Relaxed crystal structures

Sr2WO4S (P4/mbm), relaxed in r2SCAN:
{"group": "P4/mbm", "cell": {"a": 5.15, "c": 9.793}, "sites": [["Sr", "4f", 0, 0.5, 0.3028], ["W", "2a", 0, 0, 0], ["O", "4e", 0, 0, 0.1933], ["O", "4g", 0.1742, 0.6742, 0], ["S", "2b", 0, 0, 0.5]]}

Sr2WO4S (Pbcm), relaxed in r2SCAN:
{"group": "Pbcm", "cell": {"a": 6.75, "b": 7.829, "c": 11.443}, "sites": [["Sr", "4c", 0.6109, 0.25, 0], ["Sr", "4d", 0.1893, 0.4858, 0.25], ["W", "4c", 0.1205, 0.25, 0], ["O", "8e", 0.9565, 0.2325, 0.1207], ["O", "8e", 0.2684, 0.4363, 0.0245], ["S", "4d", 0.4528, 0.19, 0.25]]}

Sr2WO4S (Pna21), relaxed in r2SCAN:
{"group": "Pna2_1", "cell": {"a": 7.312, "b": 13.107, "c": 5.592}, "sites": [["Sr", "4a", 0.147, 0.4091, 0.2319], ["Sr", "4a", 0.6621, 0.3147, 0.74], ["W", "4a", 0.1826, 0.0224, 0.2576], ["O", "4a", 0.3184, 0.0609, 0.0004], ["O", "4a", 0.353, 0.073, 0.47], ["O", "4a", -0.0345, 0.9903, 0.0701], ["O", "4a", 0.2438, 0.8866, 0.2704], ["S", "4a", 1.017, 0.1998, 0.2479]]}

Sr2WO4S (P-1), relaxed in r2SCAN:
{"group": "P-1", "cell": {"a": 5.681, "b": 5.708, "c": 44.981, "alpha": 88.85, "beta": 87.53, "gamma": 89.97}, "sites": [["W", "2i", 0.989, 0.2449, 0.0321], ["Sr", "2i", 0.4891, 0.7449, 0.032], ["O", "2i", 0.2246, 0.1174, 0.0102], ["O", "2i", 0.7686, 0.3793, 0.0101], ["O", "2i", 0.1131, 0.4688, 0.0539], ["O", "2i", 0.85, 0.014, 0.0539], ["W", "2i", 0.4673, 0.2348, 0.096], ["Sr", "2i", 0.9677, 0.7349, 0.096], ["O", "2i", 0.606, 0.4657, 0.0741], ["O", "2i", 0.3433, 0.0103, 0.0742], ["O", "2i", 0.6879, 0.1009, 0.1179], ["O", "2i", 0.2314, 0.3616, 0.1179], ["W", "2i", 0.4461, 0.7244, 0.1602], ["Sr", "2i", 0.9449, 0.225, 0.1601], ["O", "2i", 0.681, 0.5979, 0.1381], ["O", "2i", 0.2242, 0.8581, 0.1384], ["O", "2i", 0.5687, 0.9502, 0.1819], ["O", "2i", 0.308, 0.4923, 0.1819], ["W", "2i", 0.9227, 0.7151, 0.2246], ["Sr", "2i", 0.4184, 0.2119, 0.224], ["O", "2i", 0.0636, 0.945, 0.2028], ["O", "2i", 0.7993, 0.4987, 0.2017], ["O", "2i", 0.1461, 0.5741, 0.2457], ["O", "2i", 0.6888, 0.8531, 0.246], ["W", "2i", 0.8944, 0.217, 0.2861], ["Sr", "2i", 0.4105, 0.6989, 0.288], ["O", "2i", 0.1331, 0.0599, 0.2677], ["O", "2i", 0.6872, 0.3694, 0.2633], ["O", "2i", 0.0319, 0.4313, 0.3075], ["O", "2i", 0.7114, 1.0211, 0.3078], ["S", "2i", 0.061, 0.0125, 0.3665], ["S", "2i", 0.534, 0.5316, 0.3537], ["Sr", "2i", 0.5602, 0.0284, 0.3625], ["Sr", "2i", 0.0348, 0.5144, 0.3628], ["Sr", "2i", 0.0266, 0.009, 0.4319], ["Sr", "2i", 0.5198, 0.513, 0.4311], ["S", "2i", 0.5273, 0.0131, 0.4314], ["S", "2i", 0.0195, 0.5087, 0.4316], ["S", "1b", 0, 0, 0.5], ["S", "1h", 0.5, 0.5, 0.5], ["Sr", "1f", 0.5, 0, 0.5], ["Sr", "1g", 0, 0.5, 0.5]]}

Sr2WO4S (P-1), relaxed in r2SCAN:
{"group": "P-1", "cell": {"a": 5.731, "b": 7.141, "c": 38.374, "alpha": 91.62, "beta": 91.98, "gamma": 67.72}, "sites": [["W", "2i", 0.862, 0.2852, 0.0165], ["O", "2i", 0.6748, 0.2026, 0.0443], ["O", "2i", 0.176, 0.1091, 0.008], ["O", "2i", 0.6933, 0.3428, 0.9758], ["O", "2i", 0.8825, 0.5097, 0.0354], ["Sr", "2i", 0.5633, 0.8785, 0.0466], ["W", "2i", 0.9706, 0.0641, 0.1082], ["O", "2i", 0.1549, 0.1485, 0.0803], ["O", "2i", 0.6563, 0.2383, 0.1169], ["O", "2i", 0.1424, 1.0064, 0.1487], ["O", "2i", 0.9513, 0.8389, 0.0895], ["Sr", "2i", 0.27, 0.4701, 0.0782], ["W", "2i", 0.6936, 0.6336, 0.1411], ["O", "2i", 0.5055, 0.5502, 0.1684], ["O", "2i", 0.0092, 0.4573, 0.1337], ["O", "2i", 0.5283, 0.6905, 0.1002], ["O", "2i", 0.7135, 0.8571, 0.1605], ["Sr", "2i", 0.3963, 0.2248, 0.1727], ["W", "2i", 0.8038, 0.4084, 0.2344], ["O", "2i", -0.0072, 0.493, 0.2076], ["O", "2i", 0.4916, 0.592, 0.2409], ["O", "2i", -0.0411, 0.3701, 0.2762], ["O", "2i", 0.7876, 0.1854, 0.2138], ["Sr", "2i", 0.1095, 0.8173, 0.2019], ["W", "2i", 0.5544, 0.9862, 0.2663], ["O", "2i", 0.446, 0.8739, 0.3], ["O", "2i", 0.8743, 0.8219, 0.2582], ["O", "2i", 0.3596, 0.0284, 0.2275], ["O", "2i", 0.5677, 0.2203, 0.2806], ["Sr", "2i", 0.2261, 0.5928, 0.2947], ["Sr", "2i", 0.8503, 0.2626, 0.3364], ["S", "2i", 0.3271, 0.3047, 0.3492], ["Sr", "2i", 0.5204, 0.8973, 0.3731], ["S", "2i", 0.0305, 0.8719, 0.3673], ["Sr", "2i", 0.2308, 0.5056, 0.4132], ["S", "2i", 0.7338, 0.4996, 0.4096], ["Sr", "2i", 0.9372, 0.0982, 0.4444], ["S", "2i", 0.4401, 0.0924, 0.4457], ["Sr", "2i", 0.6469, 0.7008, 0.4822], ["S", "2i", 0.1447, 0.7062, 0.4841]]}

Sr2WO4S (P-1), relaxed in r2SCAN:
{"group": "P-1", "cell": {"a": 5.744, "b": 7.153, "c": 39.862, "alpha": 86.61, "beta": 92.19, "gamma": 66.75}, "sites": [["W", "2i", 0.0688, 0.8628, 0.0443], ["O", "2i", 0.2454, 0.9617, 0.0175], ["O", "2i", 0.7549, 0.0354, 0.0526], ["O", "2i", 0.2491, 0.7811, 0.0837], ["O", "2i", 0.0429, 0.6489, 0.0262], ["Sr", "2i", 0.3575, 0.2864, 0.0154], ["W", "2i", 0.7967, 0.416, 0.0762], ["O", "2i", 0.6173, 0.3178, 0.1023], ["O", "2i", 0.112, 0.2411, 0.069], ["O", "2i", 0.6202, 0.498, 0.0365], ["O", "2i", 0.8244, 0.6267, 0.0952], ["Sr", "2i", 0.5115, 0.9909, 0.1061], ["W", "2i", 0.9452, 0.1284, 0.1674], ["O", "2i", 0.1231, 0.2278, 0.141], ["O", "2i", 0.6288, 0.3063, 0.1726], ["O", "2i", 0.1107, 0.0556, 0.208], ["O", "2i", 0.9132, 0.9177, 0.1486], ["Sr", "2i", 0.2299, 0.5618, 0.1355], ["W", "2i", 0.6739, 0.6979, 0.1963], ["O", "2i", 0.528, 0.5741, 0.2228], ["O", "2i", 0.9906, 0.5299, 0.1885], ["O", "2i", 0.4813, 0.7788, 0.1577], ["O", "2i", 0.6869, 0.9073, 0.2176], ["Sr", "2i", 0.377, 0.2762, 0.2244], ["W", "2i", 0.7675, 0.4524, 0.2825], ["O", "2i", 1.0282, 0.4864, 0.2626], ["O", "2i", 0.5102, 0.6973, 0.2839], ["O", "2i", 0.8511, 0.3898, 0.3254], ["O", "2i", 0.7201, 0.2342, 0.2678], ["Sr", "2i", 0.0454, 0.847, 0.266], ["Sr", "2i", 0.5679, 0.7671, 0.3475], ["S", "2i", 0.0496, 0.7949, 0.3383], ["Sr", "2i", 0.8961, 0.1527, 0.3784], ["S", "2i", 0.4027, 0.1421, 0.3808], ["Sr", "2i", 0.207, 0.5334, 0.4117], ["S", "2i", 0.7057, 0.5363, 0.4131], ["Sr", "2i", 0.5268, 0.9217, 0.4486], ["S", "2i", 0.0285, 0.9182, 0.4478], ["Sr", "2i", 0.8414, 0.306, 0.4828], ["S", "2i", 0.3386, 0.3111, 0.4819]]}

Sr2WO4S (P21/c), relaxed in r2SCAN:
{"group": "P2_1/c", "cell": {"a": 11.614, "b": 6.947, "c": 7.658, "beta": 93.3}, "sites": [["Sr", "4e", 0.1687, 0.1272, 0.5019], ["Sr", "4e", 0.5769, 0.4221, 0.253], ["W", "4e", 0.1608, 0.6227, 0.4905], ["O", "4e", 0.1765, 0.4796, 0.6841], ["O", "4e", 0.1435, 0.4592, 0.3128], ["O", "4e", 0.285, 0.7731, 0.4827], ["O", "4e", 0.0432, 0.7849, 0.4961], ["S", "4e", 0.4108, 0.2463, 0.9896]]}

SrS (P63/mmc), relaxed in r2SCAN:
{"group": "P6_3/mmc", "cell": {"a": 4.161, "c": 7.365}, "sites": [["S", "2a", 0, 0, 0], ["Sr", "2c", "1/3", "2/3", 0.25]]}

Sr2WO4S (P2/c), relaxed in r2SCAN:
{"group": "P2/c", "cell": {"a": 29.795, "b": 6.947, "c": 7.602, "beta": 98.86}, "sites": [["W", "2e", 0, 0.3761, 0.25], ["Sr", "2e", 0, 0.8768, 0.25], ["O", "4g", 0.0001, 0.2174, 0.4337], ["O", "4g", 0.0476, 0.5337, 0.2783], ["W", "4g", 0.1305, 0.1248, 0.3263], ["Sr", "4g", 0.13, 0.6253, 0.3265], ["O", "4g", 0.1309, 0.2836, 0.5101], ["O", "4g", 0.1299, 0.2837, 0.1426], ["O", "4g", 0.1785, 0.9701, 0.3537], ["O", "4g", 0.083, 0.9658, 0.299], ["W", "4g", 0.2587, 0.3748, 0.3746], ["Sr", "4g", 0.2625, 0.8811, 0.3887], ["O", "4g", 0.2649, 0.2316, 0.572], ["O", "4g", 0.2521, 0.2108, 0.1939], ["O", "4g", 0.3079, 0.5228, 0.3862], ["O", "4g", 0.2127, 0.5387, 0.3625], ["S", "4g", 0.3582, 0.0028, 0.4125], ["Sr", "4g", 0.3609, 0.671, 0.1687], ["S", "4g", 0.4291, 0.4996, 0.4579], ["Sr", "4g", 0.4275, 0.1634, 0.2055], ["S", "2d", 0.5, 0, 0], ["Sr", "2f", 0.5, 0.6646, 0.25]]}

Sr2WO4S (P-1), relaxed in r2SCAN:
{"group": "P-1", "cell": {"a": 5.727, "b": 7.122, "c": 23.257, "alpha": 90.89, "beta": 85.59, "gamma": 68.52}, "sites": [["W", "2i", 0.8487, 0.2864, 0.0271], ["O", "2i", 0.639, 0.2062, 0.0725], ["O", "2i", 0.1689, 0.1125, 0.0144], ["O", "2i", 0.7139, 0.3357, 0.9597], ["O", "2i", 0.8515, 0.5148, 0.0589], ["Sr", "2i", 0.5247, 0.884, 0.0789], ["W", "2i", 0.8792, 0.0796, 0.1814], ["O", "2i", 0.0908, 0.1598, 0.1366], ["O", "2i", 0.5638, 0.2623, 0.1921], ["O", "2i", 0.0006, 0.0501, 0.2505], ["O", "2i", 0.8802, 0.8517, 0.1476], ["Sr", "2i", 0.2134, 0.4816, 0.1278], ["W", "2i", 0.6072, 0.6615, 0.234], ["O", "2i", 0.4696, 0.5547, 0.2897], ["O", "2i", 0.9319, 0.4977, 0.2208], ["O", "2i", 0.4444, 0.6963, 0.1698], ["O", "2i", 0.6074, 0.8988, 0.2581], ["Sr", "2i", 0.2517, 0.2745, 0.2815], ["Sr", "2i", 0.842, 0.9522, 0.3495], ["S", "2i", 0.309, 0.9959, 0.3722], ["Sr", "2i", 0.4792, 0.5903, 0.409], ["S", "2i", 0.9962, 0.5601, 0.3978], ["Sr", "2i", 0.1598, 0.2049, 0.4789], ["S", "2i", 0.664, 0.2053, 0.4694]]}

Sr2WO4S (P-1), relaxed in r2SCAN:
{"group": "P-1", "cell": {"a": 5.66, "b": 5.706, "c": 27.372, "alpha": 88.21, "beta": 85.81, "gamma": 90}, "sites": [["W", "2i", 0.9817, 0.2417, 0.053], ["Sr", "2i", 0.4807, 0.7421, 0.0529], ["O", "2i", 0.2229, 0.1176, 0.0166], ["O", "2i", 0.7646, 0.3772, 0.0171], ["O", "2i", 0.1, 0.4661, 0.0886], ["O", "2i", 0.838, 0.0073, 0.0887], ["W", "2i", 0.4433, 0.2262, 0.1592], ["Sr", "2i", 0.9397, 0.7238, 0.1583], ["O", "2i", 0.59, 0.458, 0.1234], ["O", "2i", 0.3244, 0.0115, 0.1216], ["O", "2i", 0.6625, 0.0837, 0.194], ["O", "2i", 0.2036, 0.3627, 0.1945], ["W", "2i", 0.4009, 0.7232, 0.2608], ["Sr", "2i", 0.9156, 0.2057, 0.2639], ["O", "2i", 0.6441, 0.5675, 0.2302], ["O", "2i", 0.1989, 0.8781, 0.2233], ["O", "2i", 0.5347, 0.9358, 0.2959], ["O", "2i", 0.2114, 0.525, 0.2963], ["S", "2i", 0.552, 0.5083, 0.3917], ["S", "2i", 0.029, 0.0279, 0.3733], ["Sr", "2i", 0.0517, 0.524, 0.3866], ["Sr", "2i", 0.5278, 0.0104, 0.3871], ["Sr", "1b", 0, 0, 0.5], ["Sr", "1h", 0.5, 0.5, 0.5], ["S", "1f", 0.5, 0, 0.5], ["S", "1g", 0, 0.5, 0.5]]}

Sr2WO4S (P-1), relaxed in r2SCAN:
{"group": "P-1", "cell": {"a": 7.495, "b": 7.293, "c": 27.061, "alpha": 94.57, "beta": 90.12, "gamma": 90.43}, "sites": [["W", "2i", 0.1265, 0.7468, 0.0001], ["Sr", "2i", 0.6255, 0.7497, 0.0002], ["O", "2i", 0.3152, 0.8916, 0.9921], ["O", "2i", 0.9362, 0.826, 0.9688], ["O", "2i", 0.0759, 0.7612, 0.0648], ["O", "2i", 0.1752, 0.5192, 0.9743], ["W", "2i", 0.6197, 0.0768, 0.1197], ["Sr", "2i", 0.1227, 0.0793, 0.1199], ["O", "2i", 0.81, 0.2196, 0.1118], ["O", "2i", 0.4299, 0.1557, 0.0879], ["O", "2i", 0.5678, 0.0915, 0.1841], ["O", "2i", 0.6705, 0.8485, 0.0947], ["W", "2i", 0.367, 0.5833, 0.1195], ["Sr", "2i", 0.8671, 0.5781, 0.1196], ["O", "2i", 0.1784, 0.4394, 0.1289], ["O", "2i", 0.5542, 0.5013, 0.1514], ["O", "2i", 0.4197, 0.5664, 0.0548], ["O", "2i", 0.3221, 0.8108, 0.1456], ["W", "2i", 0.1094, 0.4036, 0.2393], ["Sr", "2i", 0.6098, 0.4167, 0.2407], ["O", "2i", 0.2935, 0.5602, 0.2368], ["O", "2i", 0.9194, 0.4734, 0.2059], ["O", "2i", 0.0453, 0.4063, 0.3021], ["O", "2i", 0.1855, 0.18, 0.2167], ["W", "2i", 0.8622, 0.9047, 0.2378], ["Sr", "2i", 0.3686, 0.9065, 0.242], ["O", "2i", 0.6728, 0.759, 0.2412], ["O", "2i", 0.0402, 0.8331, 0.2756], ["O", "2i", 0.933, 0.8897, 0.1746], ["O", "2i", 0.8071, 0.1334, 0.2607], ["S", "2i", 0.4838, 0.9529, 0.3479], ["S", "2i", 0.514, 0.4499, 0.3474], ["Sr", "2i", 0.1837, 0.6883, 0.3524], ["Sr", "2i", 0.8198, 0.2101, 0.3536], ["S", "2i", -0.0022, 0.9726, 0.4221], ["S", "2i", 0.001, 0.4767, 0.4265], ["Sr", "2i", 0.6684, 0.727, 0.4217], ["Sr", "2i", 0.3291, 0.2244, 0.4218], ["S", "1f", 0.5, 0, 0.5], ["S", "1h", 0.5, 0.5, 0.5], ["Sr", "2i", 0.1719, 0.7511, 0.4999]]}

Sr2WO4S (P2/c), relaxed in r2SCAN:
{"group": "P2/c", "cell": {"a": 5.268, "b": 20.647, "c": 5.727, "beta": 90.08}, "sites": [["Sr", "2e", 0, 0.0713, 0.25], ["Sr", "2e", 0, 0.4275, 0.25], ["Sr", "2f", 0.5, 0.2163, 0.25], ["Sr", "2f", 0.5, 0.6392, 0.25], ["W", "2e", 0, 0.7925, 0.25], ["W", "2f", 0.5, 0.9263, 0.25], ["O", "4g", 0.1514, 0.1661, 0.5081], ["O", "4g", 0.2351, 0.2583, 0.8714], ["O", "4g", 0.2656, 0.0248, 0.6109], ["O", "4g", 0.3441, 0.1205, 0.9712], ["S", "2e", 0, 0.5702, 0.25], ["S", "2f", 0.5, 0.3592, 0.25]]}

Sr2WO4S (C2/c), relaxed in r2SCAN:
{"group": "C2/c", "cell": {"a": 5.725, "b": 102.504, "c": 5.282, "beta": 90.65}, "sites": [["Sr", "4e", 0, 0.9855, 0.25], ["Sr", "4e", 0, 0.4569, 0.25], ["Sr", "4e", 0, 0.572, 0.25], ["Sr", "4e", 0, 0.1007, 0.25], ["Sr", "4e", 0, 0.8701, 0.25], ["W", "4e", 0, 0.5138, 0.25], ["W", "4e", 0, 0.0438, 0.25], ["W", "4e", 0, 0.9286, 0.25], ["W", "4e", 0, 0.3987, 0.25], ["W", "4e", 0, 0.6281, 0.25], ["O", "8f", 0.728, 0.0046, 0.1028], ["O", "8f", 0.3651, 0.0238, 0.0132], ["O", "8f", 0.8652, 0.0338, 0.0133], ["O", "8f", 0.2282, 0.0529, 0.1027], ["O", "8f", 0.2273, 0.0622, 0.6022], ["O", "8f", 0.8637, 0.0814, 0.5136], ["O", "8f", 0.3616, 0.0914, 0.5154], ["O", "8f", 0.7218, 0.1106, 0.5955], ["O", "8f", 0.2587, 0.1198, 0.4005], ["O", "8f", 0.6222, 0.1383, 0.4852], ["S", "4e", 0, 0.8412, 0.25], ["Sr", "4e", 0, 0.341, 0.25], ["Sr", "4e", 0, 0.1724, 0.25], ["S", "4e", 0, 0.6727, 0.25], ["S", "4e", 0, 0.2013, 0.25], ["Sr", "4e", 0, 0.7014, 0.25], ["Sr", "4e", 0, 0.7854, 0.25], ["S", "4e", 0, 0.2854, 0.25], ["S", "4e", 0, 0.7566, 0.25], ["Sr", "4e", 0, 0.2566, 0.25]]}
